Relaxed structures from a DFT study of the coincidence interface of C54 TiSi2(001) with two sheets of graphene

They can include metastable forms and reference structures, such as a clean host or a free molecule. Learned potentials proposed many of the starting structures, and made any amorphous part.

A slab (C48Si24Ti12), relaxed in r2SCAN+rVV10 with the first 24 atoms held:
84
Lattice="7.103 4.1253 0 -7.1453 4.1253 0 0 0 24.3259" pbc="T T F"
C 0 0 18.335
C -2.382 1.375 18.335
C -0.007 1.375 18.335
C 2.368 1.375 18.335
C -3.573 2.063 18.335
C -1.198 2.063 18.335
C 1.177 2.063 18.335
C 3.552 2.063 18.335
C -5.954 3.438 18.335
C -3.58 3.438 18.335
C -1.205 3.438 18.335
C 1.17 3.438 18.335
C 3.544 3.438 18.335
C 5.919 3.438 18.335
C -4.771 4.125 18.335
C -2.396 4.125 18.335
C -0.021 4.125 18.335
C 2.354 4.125 18.335
C 4.728 4.125 18.335
C -2.403 5.5 18.335
C -0.028 5.5 18.335
C 2.347 5.5 18.335
C -1.219 6.188 18.335
C 1.156 6.188 18.335
Si -0.19 0.44 5.305
Ti -2.543 1.926 5.33
Ti 2.207 1.926 5.33
Si -4.895 3.412 5.304
Si -0.145 3.412 5.304
Si 4.604 3.412 5.304
Si -2.586 4.566 5.305
Si 2.163 4.566 5.305
Ti -0.189 6.052 5.33
Ti -0.168 1.926 7.393
Si -2.526 3.33 7.443
Si 2.223 3.33 7.443
Si -4.954 4.647 7.442
Si -0.205 4.647 7.442
Si 4.545 4.647 7.442
Ti -2.564 6.052 7.393
Ti 2.186 6.052 7.393
Si -0.173 7.455 7.443
Si 1.043 1.258 9.559
Si -1.378 2.593 9.561
Si 3.372 2.593 9.561
Ti -3.74 3.989 9.616
Ti 1.009 3.989 9.616
Ti 5.759 3.989 9.616
Si -1.353 5.384 9.559
Si 3.396 5.384 9.559
Si 0.976 6.718 9.561
Si -1.326 1.38 11.672
Si -3.754 2.471 11.667
Si 0.995 2.471 11.667
Ti -6.114 3.989 11.705
Ti -1.364 3.989 11.705
Ti 3.385 3.989 11.705
Si -3.722 5.505 11.672
Si 1.027 5.505 11.672
Si -1.401 6.597 11.667
C -0.005 1.365 15.046
C -2.389 2.737 15.039
C -0.012 2.737 15.042
C 2.361 2.737 15.039
C -3.577 3.426 15.046
C -1.202 3.426 15.016
C 1.173 3.426 15.046
C 3.548 3.426 15.016
C -5.96 4.803 15.02
C -3.585 4.802 15.047
C -1.211 4.803 15.02
C 1.164 4.802 15.047
C 3.539 4.803 15.02
C 5.913 4.802 15.047
C -4.774 5.49 15.044
C -2.401 5.491 15.046
C -0.024 5.49 15.044
C 2.349 5.491 15.046
C 4.725 5.49 15.044
C -2.407 6.862 15.042
C -0.035 6.862 15.039
C 2.342 6.862 15.042
C -1.223 7.551 15.046
C 1.152 7.551 15.016

A slab (C48Si24Ti12), relaxed in r2SCAN+rVV10 with the first 24 atoms held:
84
Lattice="7.103 4.1253 0 -7.1453 4.1253 0 0 0 24.3259" pbc="T T F"
C 0 0 18.335
C -2.382 1.375 18.335
C -0.007 1.375 18.335
C 2.368 1.375 18.335
C -3.573 2.063 18.335
C -1.198 2.063 18.335
C 1.177 2.063 18.335
C 3.552 2.063 18.335
C -5.954 3.438 18.335
C -3.58 3.438 18.335
C -1.205 3.438 18.335
C 1.17 3.438 18.335
C 3.544 3.438 18.335
C 5.919 3.438 18.335
C -4.771 4.125 18.335
C -2.396 4.125 18.335
C -0.021 4.125 18.335
C 2.354 4.125 18.335
C 4.728 4.125 18.335
C -2.403 5.5 18.335
C -0.028 5.5 18.335
C 2.347 5.5 18.335
C -1.219 6.188 18.335
C 1.156 6.188 18.335
Ti 1.156 2.038 5.32
Si -5.946 3.517 5.298
Si -1.196 3.517 5.298
Si 3.553 3.517 5.298
Si -3.637 4.685 5.298
Si 1.112 4.685 5.298
Si 5.862 4.685 5.298
Ti -1.24 6.164 5.32
Ti 3.509 6.164 5.32
Ti -1.219 2.038 7.392
Si -3.576 3.444 7.434
Si 1.173 3.444 7.434
Si 5.923 3.444 7.434
Si -6.006 4.758 7.434
Si -1.257 4.758 7.434
Si 3.493 4.758 7.434
Ti -3.614 6.164 7.392
Ti 1.135 6.164 7.392
Si -0.005 1.37 9.556
Si -2.433 2.707 9.556
Si 2.317 2.707 9.556
Ti -4.791 4.101 9.607
Ti -0.042 4.101 9.607
Ti 4.708 4.101 9.607
Si -2.4 5.495 9.556
Si 2.349 5.495 9.556
Si -0.079 6.833 9.556
Si -2.378 1.481 11.664
Si 2.371 1.481 11.664
Si -0.058 2.596 11.665
Ti -2.417 4.101 11.702
Ti 2.333 4.101 11.702
Si -0.025 5.606 11.664
Si -2.454 6.721 11.665
Si 2.296 6.721 11.665
Ti -0.063 8.226 11.702
C -0.045 1.35 15.034
C -2.428 2.723 15.033
C -0.054 2.723 15.036
C 2.321 2.723 15.033
C -3.618 3.412 15.033
C -1.243 3.412 15.032
C 1.131 3.412 15.033
C 3.507 3.412 15.032
C -6.001 4.787 15.031
C -3.627 4.787 15.032
C -1.251 4.787 15.031
C 1.123 4.787 15.032
C 3.498 4.787 15.031
C 5.872 4.787 15.032
C -4.816 5.475 15.037
C -2.441 5.475 15.034
C -0.066 5.475 15.037
C 2.308 5.475 15.034
C 4.683 5.475 15.037
C -2.45 6.849 15.036
C -0.075 6.848 15.033
C 2.3 6.849 15.036
C -1.265 7.537 15.033
C 1.111 7.537 15.032

A slab (C48Si24Ti12), relaxed in r2SCAN+rVV10 with the first 24 atoms held:
84
Lattice="7.103 4.1253 0 -7.1453 4.1253 0 0 0 24.3259" pbc="T T F"
C 0 0 18.335
C -2.382 1.375 18.335
C -0.007 1.375 18.335
C 2.368 1.375 18.335
C -3.573 2.063 18.335
C -1.198 2.063 18.335
C 1.177 2.063 18.335
C 3.552 2.063 18.335
C -5.954 3.438 18.335
C -3.58 3.438 18.335
C -1.205 3.438 18.335
C 1.17 3.438 18.335
C 3.544 3.438 18.335
C 5.919 3.438 18.335
C -4.771 4.125 18.335
C -2.396 4.125 18.335
C -0.021 4.125 18.335
C 2.354 4.125 18.335
C 4.728 4.125 18.335
C -2.403 5.5 18.335
C -0.028 5.5 18.335
C 2.347 5.5 18.335
C -1.219 6.188 18.335
C 1.156 6.188 18.335
Si -1.119 0.791 5.298
Si 1.19 1.959 5.298
Ti -5.912 3.438 5.32
Ti -1.162 3.438 5.32
Ti 3.587 3.438 5.32
Si -3.514 4.916 5.298
Si 1.235 4.916 5.298
Si -1.206 6.084 5.298
Si 3.544 6.084 5.298
Si -1.179 2.032 7.434
Ti -3.537 3.438 7.392
Ti 1.213 3.438 7.392
Si -5.894 4.843 7.434
Si -1.145 4.843 7.434
Si 3.605 4.843 7.434
Si -3.575 6.157 7.434
Si 1.174 6.157 7.434
Ti -1.183 7.563 7.392
Ti 0.036 1.375 9.607
Si -2.323 2.769 9.556
Si 2.427 2.769 9.556
Si -4.751 4.106 9.556
Si -0.001 4.106 9.556
Si 4.748 4.106 9.556
Ti -2.36 5.5 9.607
Ti 2.39 5.5 9.607
Si 0.031 6.894 9.556
Ti -2.339 1.375 11.702
Si -4.698 2.88 11.665
Si 0.052 2.88 11.665
Si 4.801 2.88 11.665
Si -2.377 3.995 11.664
Si 2.373 3.995 11.664
Ti -4.735 5.5 11.702
Ti 0.015 5.5 11.702
Si -0.023 8.12 11.664
C -1.166 0.692 15.032
C -3.551 2.067 15.033
C -1.175 2.067 15.032
C 1.199 2.067 15.033
C -4.739 2.755 15.036
C -2.365 2.756 15.033
C 0.01 2.755 15.036
C 2.385 2.756 15.033
C -7.123 4.129 15.037
C -4.748 4.129 15.034
C -2.373 4.129 15.037
C 0.001 4.129 15.034
C 2.376 4.129 15.037
C 4.751 4.129 15.034
C -5.938 4.818 15.032
C -3.562 4.817 15.032
C -1.189 4.818 15.032
C 1.187 4.817 15.032
C 3.561 4.818 15.032
C -3.571 6.192 15.032
C -1.197 6.192 15.033
C 1.179 6.192 15.032
C -2.386 6.881 15.036
C -0.011 6.881 15.033

A slab (C48Si26Ti13), relaxed in r2SCAN+rVV10 with the first 24 atoms held:
87
Lattice="7.103 4.1253 0 -7.1453 4.1253 0 0 0 24.3259" pbc="T T F"
C 0 0 18.335
C -1.191 0.688 18.335
C 1.184 0.688 18.335
C -3.573 2.063 18.335
C -1.198 2.063 18.335
C 1.177 2.063 18.335
C 3.552 2.063 18.335
C -4.764 2.75 18.335
C -2.389 2.75 18.335
C -0.014 2.75 18.335
C 2.361 2.75 18.335
C 4.735 2.75 18.335
C -4.771 4.125 18.335
C -2.396 4.125 18.335
C -0.021 4.125 18.335
C 2.354 4.125 18.335
C 4.728 4.125 18.335
C -3.587 4.813 18.335
C -1.212 4.813 18.335
C 1.163 4.813 18.335
C 3.537 4.813 18.335
C -1.219 6.188 18.335
C 1.156 6.188 18.335
C -0.035 6.875 18.335
Si -0.085 0.147 4.02
Si -2.478 1.469 3.963
Ti -0.068 2.775 3.992
Ti 4.653 2.784 4.016
Si -2.451 4.101 3.966
Si 2.338 4.321 4.026
Si -4.873 5.368 4.044
Si -0.172 5.405 4.003
Ti 2.229 6.908 4.007
Si -0.124 1.398 6.149
Ti 2.292 2.785 6.085
Si -0.063 4.172 6.13
Si 4.669 4.204 6.113
Si -2.513 5.483 6.107
Ti -0.131 6.904 6.101
Ti -2.476 2.778 6.165
Si -4.797 4.152 6.176
Si 2.197 5.526 6.164
Ti 1.11 0.74 8.27
Si -1.26 2.075 8.302
Si 3.491 2.104 8.26
Si -3.656 3.412 8.346
Si 1.087 3.451 8.27
Si 5.812 3.484 8.27
Ti -1.296 4.838 8.257
Ti 3.448 4.829 8.263
Si 1.053 6.289 8.323
Si -1.121 3.413 10.313
Si -1.457 6.284 10.296
Si 1.172 2.202 10.413
Si 3.397 3.362 10.399
Si -5.921 3.654 10.446
Si 3.337 6.043 10.443
Ti -3.635 4.788 10.465
Ti 5.832 4.84 10.505
Ti 1.052 4.906 10.453
Si -2.37 2.772 12.092
Si -0.215 6.908 12.087
Ti 2.259 6.909 12.604
C 2.303 1.407 14.838
C 2.291 4.144 14.833
C 2.281 5.523 14.848
C 1.11 2.089 14.912
C 3.491 2.09 14.911
C 1.102 3.462 14.904
C 3.483 3.463 14.912
C -4.833 4.154 14.856
C -3.639 3.465 14.968
C 1.087 6.212 14.96
C 3.473 6.212 14.968
C 1.078 7.59 14.962
C -0.07 1.401 15.074
C -1.269 3.464 15.14
C 5.854 3.465 15.149
C -0.083 4.15 15.058
C -2.457 4.155 15.093
C 4.663 4.15 15.075
C 7.038 4.155 15.101
C -2.469 5.527 15.064
C -0.095 5.522 15.087
C 4.658 5.522 15.105
C -1.283 6.213 15.14
C -1.26 2.087 15.15

A slab (C48Si30Ti15), relaxed in r2SCAN+rVV10 with the first 24 atoms held:
93
Lattice="7.103 4.1253 0 -7.1453 4.1253 0 0 0 24.3259" pbc="T T F"
C 0 0 18.335
C -2.382 1.375 18.335
C -0.007 1.375 18.335
C 2.368 1.375 18.335
C -3.573 2.063 18.335
C -1.198 2.063 18.335
C 1.177 2.063 18.335
C 3.552 2.063 18.335
C -5.954 3.438 18.335
C -3.58 3.438 18.335
C -1.205 3.438 18.335
C 1.17 3.438 18.335
C 3.544 3.438 18.335
C 5.919 3.438 18.335
C -4.771 4.125 18.335
C -2.396 4.125 18.335
C -0.021 4.125 18.335
C 2.354 4.125 18.335
C 4.728 4.125 18.335
C -2.403 5.5 18.335
C -0.028 5.5 18.335
C 2.347 5.5 18.335
C -1.219 6.188 18.335
C 1.156 6.188 18.335
Si 5.547 3.571 3.23
Ti 0.874 0.746 3.269
Si -1.523 2.069 3.253
Si 3.294 2.187 3.271
Si 0.788 3.326 3.297
Si -3.896 3.43 3.31
Ti -1.525 4.87 3.287
Ti 3.165 4.879 3.274
Si 0.853 6.424 3.313
Ti 0.818 4.876 5.341
Si 0.898 2.125 5.427
Si -1.562 3.462 5.398
Si 3.169 3.476 5.403
Ti -3.902 4.882 5.425
Si -1.52 6.31 5.375
Si 3.228 6.26 5.433
Si 0.773 7.627 5.448
Ti 5.582 4.869 5.45
Ti -0.365 2.785 7.533
Ti 4.399 2.821 7.535
Si 2.042 4.224 7.523
Si -0.397 5.579 7.51
Si 2.017 1.418 7.582
Si -2.668 4.2 7.587
Si 6.773 4.172 7.61
Si 4.34 5.529 7.583
Ti 2.021 6.942 7.564
Si -0.255 4.215 9.541
Si -0.286 1.451 9.656
Ti 1.966 2.833 9.748
Si -5.106 4.177 9.676
Si 4.222 4.171 9.707
Si 2.062 5.514 9.677
Si -2.802 5.642 9.713
Ti -2.708 2.792 9.757
Ti -0.382 6.913 9.825
Si -1.711 1.028 11.554
Si -1.138 5.082 11.605
Si -3.663 4.377 11.655
Ti 0.918 0.691 11.832
Si 0.146 3.093 11.797
Si 1.137 6.385 11.768
Si 2.229 4.179 11.876
Ti 4.305 2.794 12.051
Ti 3.385 6.185 12.911
C -2.434 6.852 14.795
C 3.514 3.41 14.859
C 3.511 4.793 14.898
C -2.425 5.477 14.92
C 4.704 5.482 14.917
C -1.242 7.547 14.888
C -2.405 2.734 14.974
C -3.603 3.425 14.981
C -3.61 4.801 15
C -1.236 4.792 15.041
C 5.897 4.791 14.962
C 2.318 5.478 15.013
C -0.062 6.856 15.013
C 2.311 6.857 15.023
C -0.034 1.357 15.098
C 2.338 2.731 15.055
C -1.222 3.422 15.088
C -5.986 4.795 15.083
C 1.13 4.789 15.115
C -4.796 5.485 15.07
C -0.052 5.479 15.075
C 1.118 7.548 15.056
C -0.039 2.732 15.177
C 1.147 3.419 15.168

A slab (C48Si24Ti12), relaxed in r2SCAN+rVV10 with the first 24 atoms held:
84
Lattice="7.103 4.1253 0 -7.1453 4.1253 0 0 0 24.3259" pbc="T T F"
C 0 0 18.335
C -2.382 1.375 18.335
C -0.007 1.375 18.335
C 2.368 1.375 18.335
C -3.573 2.063 18.335
C -1.198 2.063 18.335
C 1.177 2.063 18.335
C 3.552 2.063 18.335
C -5.954 3.438 18.335
C -3.58 3.438 18.335
C -1.205 3.438 18.335
C 1.17 3.438 18.335
C 3.544 3.438 18.335
C 5.919 3.438 18.335
C -4.771 4.125 18.335
C -2.396 4.125 18.335
C -0.021 4.125 18.335
C 2.354 4.125 18.335
C 4.728 4.125 18.335
C -2.403 5.5 18.335
C -0.028 5.5 18.335
C 2.347 5.5 18.335
C -1.219 6.188 18.335
C 1.156 6.188 18.335
Ti 0.058 1.276 5.315
Si -2.295 2.755 5.293
Si 2.455 2.755 5.293
Si -4.735 3.923 5.293
Si 0.014 3.923 5.293
Si 4.763 3.923 5.293
Ti -2.338 5.401 5.315
Ti 2.411 5.401 5.315
Si 0.059 6.88 5.293
Si 0.075 2.682 7.429
Si -2.355 3.996 7.429
Si 2.394 3.996 7.429
Ti -4.713 5.402 7.388
Ti 0.036 5.402 7.388
Ti 4.786 5.402 7.388
Si -2.321 6.807 7.429
Si 2.428 6.807 7.429
Si -0.002 8.121 7.429
Si 1.218 1.945 9.551
Ti -1.14 3.339 9.602
Ti 3.609 3.339 9.602
Si -3.499 4.733 9.551
Si 1.251 4.733 9.551
Si 6 4.733 9.551
Si -1.178 6.07 9.551
Si 3.572 6.07 9.551
Ti 1.213 7.464 9.602
Si -1.158 1.834 11.659
Ti -3.515 3.339 11.697
Ti 1.235 3.339 11.697
Si -5.875 4.844 11.661
Si -1.125 4.844 11.661
Si 3.624 4.844 11.661
Si -3.554 5.959 11.659
Si 1.195 5.959 11.659
Ti -1.161 7.464 11.697
C -1.163 0.696 15.035
C -3.547 2.069 15.031
C -1.172 2.07 15.036
C 1.203 2.069 15.031
C -4.736 2.758 15.03
C -2.361 2.758 15.029
C 0.013 2.758 15.03
C 2.389 2.758 15.029
C -7.119 4.133 15.033
C -4.745 4.133 15.035
C -2.369 4.133 15.033
C 0.005 4.133 15.035
C 2.38 4.133 15.033
C 4.754 4.133 15.035
C -5.934 4.821 15.036
C -3.559 4.822 15.035
C -1.184 4.821 15.036
C 1.19 4.822 15.035
C 3.565 4.821 15.036
C -3.568 6.195 15.036
C -1.193 6.194 15.031
C 1.182 6.195 15.036
C -2.383 6.883 15.03
C -0.007 6.883 15.029

A slab (C48Si28Ti14), relaxed in r2SCAN+rVV10 with the first 24 atoms held:
90
Lattice="7.103 4.1253 0 -7.1453 4.1253 0 0 0 24.3259" pbc="T T F"
C 0 0 18.335
C -2.382 1.375 18.335
C -0.007 1.375 18.335
C 2.368 1.375 18.335
C -3.573 2.063 18.335
C -1.198 2.063 18.335
C 1.177 2.063 18.335
C 3.552 2.063 18.335
C -5.954 3.438 18.335
C -3.58 3.438 18.335
C -1.205 3.438 18.335
C 1.17 3.438 18.335
C 3.544 3.438 18.335
C 5.919 3.438 18.335
C -4.771 4.125 18.335
C -2.396 4.125 18.335
C -0.021 4.125 18.335
C 2.354 4.125 18.335
C 4.728 4.125 18.335
C -2.403 5.5 18.335
C -0.028 5.5 18.335
C 2.347 5.5 18.335
C -1.219 6.188 18.335
C 1.156 6.188 18.335
Si -0.899 1.85 3.544
Ti -3.293 3.145 3.565
Ti 1.517 3.132 3.578
Si -0.866 4.43 3.552
Si -5.644 4.65 3.617
Si 3.926 4.658 3.584
Si -3.281 5.74 3.624
Si 1.409 5.753 3.583
Ti -0.908 7.257 3.603
Si 1.455 1.766 5.749
Ti 3.883 3.14 5.671
Si -3.231 4.505 5.742
Si 1.516 4.529 5.714
Si 6.262 4.557 5.686
Si -0.918 5.838 5.696
Si 3.799 5.882 5.7
Ti 1.445 7.264 5.674
Ti -0.881 3.136 5.774
Si 2.649 3.797 7.816
Ti -4.474 5.182 7.846
Ti 5.046 5.219 7.795
Si -2.045 6.556 7.84
Si 2.672 6.609 7.828
Si -2.098 3.834 7.924
Ti 0.283 5.204 7.853
Si 0.22 7.933 7.874
Si 0.329 2.465 7.955
Si 4.939 3.835 9.844
Si -2.147 2.399 9.923
Si 2.718 2.48 9.941
Si -4.518 3.778 10.003
Si 0.362 3.938 10.043
Ti 2.686 5.181 9.95
Si 0.434 6.596 10
Ti 0.325 1.054 10.111
Ti -2.048 5.204 10.115
Si -1.007 7.338 11.708
Si -0.886 2.844 11.811
Si -4.01 5.42 11.922
Si 3.953 4.46 11.998
Ti -3.423 2.938 12.119
Ti 1.634 3.306 12.167
C -4.72 2.767 14.787
C 1.201 4.823 14.787
C 1.188 6.203 14.784
C -3.527 2.07 14.89
C -4.729 4.138 14.941
C 0.016 4.137 14.927
C 2.399 4.133 14.885
C 1.217 2.07 14.991
C -2.344 2.761 15.011
C 0.026 2.761 15.013
C 2.407 2.759 14.993
C -7.104 4.134 15.042
C -5.921 4.821 14.993
C -1.169 4.826 15.046
C 3.584 4.821 14.995
C 0.008 6.885 14.969
C -1.147 0.698 15.129
C -1.155 2.071 15.089
C -2.354 4.138 15.067
C -3.546 4.825 15.09
C -3.551 6.196 15.139
C -1.176 6.199 15.093
C 4.766 4.137 15.153
C -2.366 6.886 15.179

A slab (C48Si28Ti14), relaxed in r2SCAN+rVV10 with the first 24 atoms held:
90
Lattice="7.103 4.1253 0 -7.1453 4.1253 0 0 0 24.3259" pbc="T T F"
C 0 0 18.335
C -2.382 1.375 18.335
C -0.007 1.375 18.335
C 2.368 1.375 18.335
C -3.573 2.063 18.335
C -1.198 2.063 18.335
C 1.177 2.063 18.335
C 3.552 2.063 18.335
C -5.954 3.438 18.335
C -3.58 3.438 18.335
C -1.205 3.438 18.335
C 1.17 3.438 18.335
C 3.544 3.438 18.335
C 5.919 3.438 18.335
C -4.771 4.125 18.335
C -2.396 4.125 18.335
C -0.021 4.125 18.335
C 2.354 4.125 18.335
C 4.728 4.125 18.335
C -2.403 5.5 18.335
C -0.028 5.5 18.335
C 2.347 5.5 18.335
C -1.219 6.188 18.335
C 1.156 6.188 18.335
Si 1.194 4.914 3.844
Si -1.127 0.984 3.877
Si -3.628 2.144 3.89
Si 1.164 2.308 3.851
Ti -5.949 3.613 3.878
Ti -1.225 3.623 3.852
Ti 3.575 3.602 3.869
Si -3.574 5.053 3.911
Si -1.231 6.263 3.909
Si 1.233 0.899 5.986
Si -1.271 2.231 5.995
Si 3.513 2.219 6.022
Ti -3.595 3.599 6.033
Ti 5.934 3.627 6.001
Si -1.174 4.999 6.015
Si 3.591 5.001 6.013
Si 1.133 6.309 5.977
Ti 1.168 3.61 6.059
Ti -0.014 1.575 8.076
Ti -2.408 5.653 8.14
Ti 2.356 5.661 8.142
Si 0.005 7.02 8.137
Si -2.352 2.939 8.214
Si 2.428 2.936 8.195
Si -4.818 4.253 8.227
Si -0.077 4.298 8.189
Si 4.701 4.299 8.174
Si 0 0.226 10.079
Si 4.728 2.828 10.223
Si 0.14 2.889 10.204
Si 2.106 4.294 10.249
Si -4.596 2.751 10.329
Si -2.564 4.37 10.331
Ti -2.313 1.534 10.447
Ti 2.382 1.542 10.431
Ti -0.102 5.712 10.407
Si -5.935 3.76 11.948
Si -1.086 3.616 11.962
Si 3.43 3.711 12.004
Si 5.939 3.788 12.06
Ti -3.569 3.399 12.65
Ti -2.343 5.739 12.792
C -2.393 4.168 14.732
C -3.603 4.864 14.688
C -2.386 2.78 14.842
C -3.576 2.094 14.896
C 3.541 2.115 14.89
C -4.772 2.789 14.92
C -4.791 4.164 14.85
C -1.207 4.859 14.924
C 1.18 0.728 15.045
C -1.203 2.102 15.026
C 2.352 2.794 15.036
C 4.728 2.795 15.018
C -0.024 4.166 15.049
C 3.534 4.85 15.046
C -1.216 6.231 15.018
C -1.194 0.733 15.14
C 1.17 2.103 15.06
C -0.018 2.791 15.06
C 2.346 4.162 15.101
C 4.722 4.171 15.112
C 1.158 4.853 15.111
C 1.15 6.228 15.079
C -0.031 6.919 15.129
C 0 0.043 15.158

A slab (C48Si20Ti10), relaxed in r2SCAN+rVV10 with the first 24 atoms held:
78
Lattice="7.103 4.1253 0 -7.1453 4.1253 0 0 0 24.3259" pbc="T T F"
C 0 0 18.335
C -2.382 1.375 18.335
C -0.007 1.375 18.335
C 2.368 1.375 18.335
C -3.573 2.063 18.335
C -1.198 2.063 18.335
C 1.177 2.063 18.335
C 3.552 2.063 18.335
C -5.954 3.438 18.335
C -3.58 3.438 18.335
C -1.205 3.438 18.335
C 1.17 3.438 18.335
C 3.544 3.438 18.335
C 5.919 3.438 18.335
C -4.771 4.125 18.335
C -2.396 4.125 18.335
C -0.021 4.125 18.335
C 2.354 4.125 18.335
C 4.728 4.125 18.335
C -2.403 5.5 18.335
C -0.028 5.5 18.335
C 2.347 5.5 18.335
C -1.219 6.188 18.335
C 1.156 6.188 18.335
Si 0.077 0.187 6.066
Ti -2.34 1.474 6.105
Ti 2.508 1.466 6.106
Si 0.091 2.751 6.063
Si -4.682 2.996 6.141
Si 4.888 3.027 6.14
Si 2.377 4.041 6.137
Si -2.295 4.066 6.143
Ti 0.062 5.597 6.128
Si 0.058 4.184 8.238
Ti -2.27 5.603 8.176
Ti 2.393 5.586 8.176
Si 0.064 7.005 8.239
Ti 0.083 1.47 8.284
Si 2.512 2.811 8.3
Si -2.3 2.851 8.282
Si -4.679 4.213 8.281
Si 4.755 4.253 8.301
Si -1.075 2.362 10.334
Si -5.908 4.701 10.333
Ti 1.3 3.463 10.441
Ti 5.965 3.598 10.441
Si -1.007 4.939 10.377
Si 3.387 4.924 10.422
Si 1.131 6.247 10.378
Si -3.269 6.263 10.419
Ti -3.49 3.531 10.491
Si -2.273 1.566 12.081
Si -4.708 5.491 12.081
Ti 3.631 3.529 12.564
C 1.253 4.905 14.834
C -1.12 6.272 14.83
C 4.833 2.838 14.855
C 0.07 4.211 14.9
C 2.445 4.214 14.861
C -1.119 4.898 14.905
C 1.251 6.279 14.908
C 0.062 6.966 14.898
C 3.644 2.144 14.971
C 2.452 2.835 14.967
C 4.826 4.216 14.968
C 3.633 4.907 14.973
C 0.094 0.086 15.05
C -1.092 0.776 15.084
C 1.278 0.776 15.13
C -3.482 2.154 15.108
C -1.103 2.151 15.132
C 1.266 2.15 15.083
C -4.67 2.838 15.075
C -2.295 2.84 15.148
C 0.08 2.84 15.051
C -4.676 4.211 15.147
C -2.3 4.214 15.073
C -3.489 4.898 15.106

A slab (C48Si22Ti11), relaxed in r2SCAN+rVV10 with the first 24 atoms held:
81
Lattice="7.103 4.1253 0 -7.1453 4.1253 0 0 0 24.3259" pbc="T T F"
C 0 0 18.335
C -2.382 1.375 18.335
C -0.007 1.375 18.335
C 2.368 1.375 18.335
C -3.573 2.063 18.335
C -1.198 2.063 18.335
C 1.177 2.063 18.335
C 3.552 2.063 18.335
C -5.954 3.438 18.335
C -3.58 3.438 18.335
C -1.205 3.438 18.335
C 1.17 3.438 18.335
C 3.544 3.438 18.335
C 5.919 3.438 18.335
C -4.771 4.125 18.335
C -2.396 4.125 18.335
C -0.021 4.125 18.335
C 2.354 4.125 18.335
C 4.728 4.125 18.335
C -2.403 5.5 18.335
C -0.028 5.5 18.335
C 2.347 5.5 18.335
C -1.219 6.188 18.335
C 1.156 6.188 18.335
Ti 3.566 2.076 5.546
Si -3.551 3.36 5.461
Si 1.243 3.615 5.515
Si -1.255 4.662 5.516
Si 3.537 4.92 5.46
Ti -1.129 2.063 5.56
Si 5.924 3.624 5.596
Si -5.937 4.653 5.597
Ti 1.116 6.214 5.56
Ti 1.232 2.09 7.598
Si 3.546 3.539 7.625
Si -3.559 4.741 7.627
Ti -1.246 6.187 7.598
Ti -3.558 2.077 7.683
Si -1.193 3.463 7.675
Si 1.18 4.814 7.674
Si -5.897 3.46 7.76
Si 5.884 4.817 7.76
Si 0.003 2.761 9.707
Si -0.014 5.515 9.705
Si 4.623 2.777 9.759
Si -4.6 2.955 9.81
Si 4.588 5.322 9.811
Si -4.642 5.5 9.761
Ti 2.262 4.089 9.922
Ti -2.275 4.19 9.922
Ti 0.014 0.012 9.983
Si -1.28 1.917 11.644
Si 1.267 6.358 11.641
Si 1.271 1.914 11.713
Si -1.292 6.356 11.706
Ti -0.007 4.14 11.899
Ti -7.136 4.13 12.936
C -2.383 1.376 15.009
C 0.001 1.375 15.011
C -4.748 2.742 15.008
C -2.386 2.746 15.036
C -0.008 2.752 15.041
C -5.94 3.431 14.983
C -3.57 3.433 15.033
C -1.198 3.435 15.046
C 3.551 3.433 15.043
C -5.95 4.811 14.997
C -3.579 4.81 15.046
C -1.207 4.808 15.049
C 1.17 4.807 15.038
C 3.542 4.81 15.029
C 5.913 4.811 14.984
C -4.761 5.501 15.035
C -0.02 5.491 15.027
C 2.358 5.497 15.03
C -2.412 6.867 15.028
C -0.029 6.868 14.999
C -1.224 7.557 14.992
C 2.37 2.745 15.058
C 1.179 3.435 15.056
C -2.398 5.497 15.053

A slab (C48Si24Ti12), relaxed in r2SCAN+rVV10 with the first 24 atoms held:
84
Lattice="7.103 4.1253 0 -7.1453 4.1253 0 0 0 24.3259" pbc="T T F"
C 0 0 18.335
C -2.382 1.375 18.335
C -0.007 1.375 18.335
C 2.368 1.375 18.335
C -3.573 2.063 18.335
C -1.198 2.063 18.335
C 1.177 2.063 18.335
C 3.552 2.063 18.335
C -5.954 3.438 18.335
C -3.58 3.438 18.335
C -1.205 3.438 18.335
C 1.17 3.438 18.335
C 3.544 3.438 18.335
C 5.919 3.438 18.335
C -4.771 4.125 18.335
C -2.396 4.125 18.335
C -0.021 4.125 18.335
C 2.354 4.125 18.335
C 4.728 4.125 18.335
C -2.403 5.5 18.335
C -0.028 5.5 18.335
C 2.347 5.5 18.335
C -1.219 6.188 18.335
C 1.156 6.188 18.335
Si -5.593 4.429 5.345
Si -0.803 1.657 5.426
Ti -3.184 3.147 5.386
Ti 1.516 3.192 5.429
Si -0.83 4.697 5.446
Si -3.316 5.754 5.401
Si 1.483 5.962 5.393
Ti -0.898 7.288 5.448
Si 3.943 4.7 5.453
Si 1.511 1.751 7.468
Ti -0.831 3.162 7.5
Ti 3.895 3.158 7.474
Si -3.16 4.526 7.519
Si 6.275 4.543 7.59
Si 1.54 4.613 7.551
Si -0.876 5.899 7.611
Si 3.844 5.901 7.587
Ti 1.51 7.288 7.584
Si 0.364 2.525 9.65
Si 2.66 3.71 9.612
Ti -4.397 5.252 9.629
Si -4.323 2.654 9.709
Si -2.019 3.757 9.707
Si -6.702 3.987 9.672
Ti 5.064 5.185 9.745
Si -2.124 6.569 9.656
Ti 0.349 5.276 9.795
Si 2.676 5.208 11.481
Si -0.73 7.221 11.498
Si 0.227 3.719 11.737
Si 2.796 2.439 11.847
Ti -2.11 5.147 11.816
Ti 0.382 1.228 11.871
Si -1.986 2.511 11.895
Si -4.529 4.07 11.878
Ti 4.614 4.23 12.866
C -0.044 1.375 14.944
C 4.686 2.743 14.853
C 5.878 3.43 14.881
C -1.259 4.804 14.922
C 5.866 4.808 14.881
C -2.453 5.486 14.894
C 1.138 0.683 15.049
C -0.06 2.746 15.01
C -2.439 2.753 15.039
C -1.253 3.433 14.998
C 3.492 3.434 14.96
C 3.485 4.81 15.026
C -0.071 5.497 14.984
C 4.671 5.5 14.969
C -0.075 6.867 14.977
C 2.322 1.373 15.09
C 2.307 2.742 15.062
C -3.625 3.435 15.125
C 1.123 3.433 15.076
C -3.633 4.806 15.055
C 1.113 4.81 15.084
C 2.293 5.501 15.126
C 1.101 7.555 15.09
C 2.289 6.871 15.16
